Relaxed crystal structures

GaGeTe2 (R3m), relaxed in r2SCAN+rVV10:
{"group": "R3m", "cell": {"a": 4.102, "c": 47.939}, "sites": [["Te", "3a", 0, 0, 0], ["Ga", "3a", 0, 0, 0.6924], ["Ga", "3a", 0, 0, 0.7431], ["Te", "3a", 0, 0, 0.1026], ["Ge", "3a", 0, 0, 0.4878], ["Te", "3a", 0, 0, 0.8512], ["Ge", "3a", 0, 0, 0.2326], ["Te", "3a", 0, 0, 0.5958]]}

InGaI2 (Amm2), relaxed in r2SCAN+rVV10:
{"group": "Amm2", "cell": {"a": 4.576, "b": 4.747, "c": 12.404}, "sites": [["In", "2a", 0, 0, 0.4018], ["I", "2a", 0, 0, 0.1343], ["Ga", "2b", 0.5, 0, 0.6023], ["I", "2b", 0.5, 0, 0.8398]]}
